Relaxed structures: LaTaSbO6

In LaTaSbO6, every Ta atom was replaced by Ti, Ir or Pt. Each began in the structure of LaTaSbO6, and the atoms and the lattice relaxed within its symmetry.

LaTaSbO6 (P312), unstable to distortion according to a learned potential, relaxed in r2SCAN (VASP):
{"group": "P312", "cell": {"a": 5.452, "c": 5.081}, "sites": [["La", "1a", 0, 0, 0], ["O", "6l", 0.0117, 0.3738, 0.2835], ["Sb", "1f", "2/3", "1/3", 0.5], ["Ta", "1d", "1/3", "2/3", 0.5]]}

LaTaSbO6 (P312), unstable to distortion according to a learned potential, relaxed in TM (VASP):
{"group": "P312", "cell": {"a": 5.456, "c": 5.059}, "sites": [["La", "1a", 0, 0, 0], ["O", "6l", 0.0112, 0.374, 0.2808], ["Sb", "1f", "2/3", "1/3", 0.5], ["Ta", "1d", "1/3", "2/3", 0.5]]}

LaTiSbO6 (P312), relaxed in r2SCAN (VASP):
{"group": "P312", "cell": {"a": 5.23, "c": 5.179}, "sites": [["La", "1a", 0, 0, 0], ["O", "6l", 0.0017, 0.3747, 0.2885], ["Sb", "1f", "2/3", "1/3", 0.5], ["Ti", "1d", "1/3", "2/3", 0.5]]}

LaTiSbO6 (P312), relaxed in PBEsol (VASP):
{"group": "P312", "cell": {"a": 5.223, "c": 5.145}, "sites": [["La", "1a", 0, 0, 0], ["O", "6l", 0.0038, 0.3747, 0.2862], ["Sb", "1f", "2/3", "1/3", 0.5], ["Ti", "1d", "1/3", "2/3", 0.5]]}

LaTiSbO6 (P312), relaxed in TM (VASP):
{"group": "P312", "cell": {"a": 5.238, "c": 5.17}, "sites": [["La", "1a", 0, 0, 0], ["O", "6l", 0.002, 0.3751, 0.2858], ["Sb", "1f", "2/3", "1/3", 0.5], ["Ti", "1d", "1/3", "2/3", 0.5]]}

LaIrSbO6 (P312), spin-polarized, relaxed in TM (VASP):
{"group": "P312", "cell": {"a": 5.304, "c": 5.165}, "sites": [["Ir", "1d", "1/3", "2/3", 0.5], ["La", "1a", 0, 0, 0], ["O", "6l", 0.3633, 0.0004, 0.2881], ["Sb", "1f", "2/3", "1/3", 0.5]]}

LaPtSbO6 (P312), relaxed in r2SCAN (VASP):
{"group": "P312", "cell": {"a": 5.279, "c": 5.206}, "sites": [["La", "1a", 0, 0, 0], ["O", "6l", 0.3658, 0.0034, 0.2891], ["Pt", "1d", "1/3", "2/3", 0.5], ["Sb", "1f", "2/3", "1/3", 0.5]]}

LaPtSbO6 (P312), relaxed in TM (VASP):
{"group": "P312", "cell": {"a": 5.277, "c": 5.213}, "sites": [["La", "1a", 0, 0, 0], ["O", "6l", 0.3653, 0.0026, 0.2869], ["Pt", "1d", "1/3", "2/3", 0.5], ["Sb", "1f", "2/3", "1/3", 0.5]]}

LaIrSbO6 (P312), held on the lattice of LaTaSbO6, spin-polarized, relaxed in r2SCAN (VASP):
{"group": "P312", "cell": {"a": 5.452, "c": 5.081}, "sites": [["Ir", "1d", "1/3", "2/3", 0.5], ["La", "1a", 0, 0, 0], ["O", "6l", 0.3635, 0.0006, 0.2927], ["Sb", "1f", "2/3", "1/3", 0.5]]}

LaIrSbO6 (P312), held on the lattice of LaTaSbO6, spin-polarized, relaxed in PBEsol (VASP):
{"group": "P312", "cell": {"a": 5.445, "c": 5.047}, "sites": [["Ir", "1d", "1/3", "2/3", 0.5], ["La", "1a", 0, 0, 0], ["O", "6l", 0.005, 0.3648, 0.2909], ["Sb", "1f", "2/3", "1/3", 0.5]]}

LaIrSbO6 (P312), held on the lattice of LaTaSbO6, spin-polarized, relaxed in TM (VASP):
{"group": "P312", "cell": {"a": 5.455, "c": 5.059}, "sites": [["Ir", "1d", "1/3", "2/3", 0.5], ["La", "1a", 0, 0, 0], ["O", "6l", 0.0006, 0.3638, 0.29], ["Sb", "1f", "2/3", "1/3", 0.5]]}
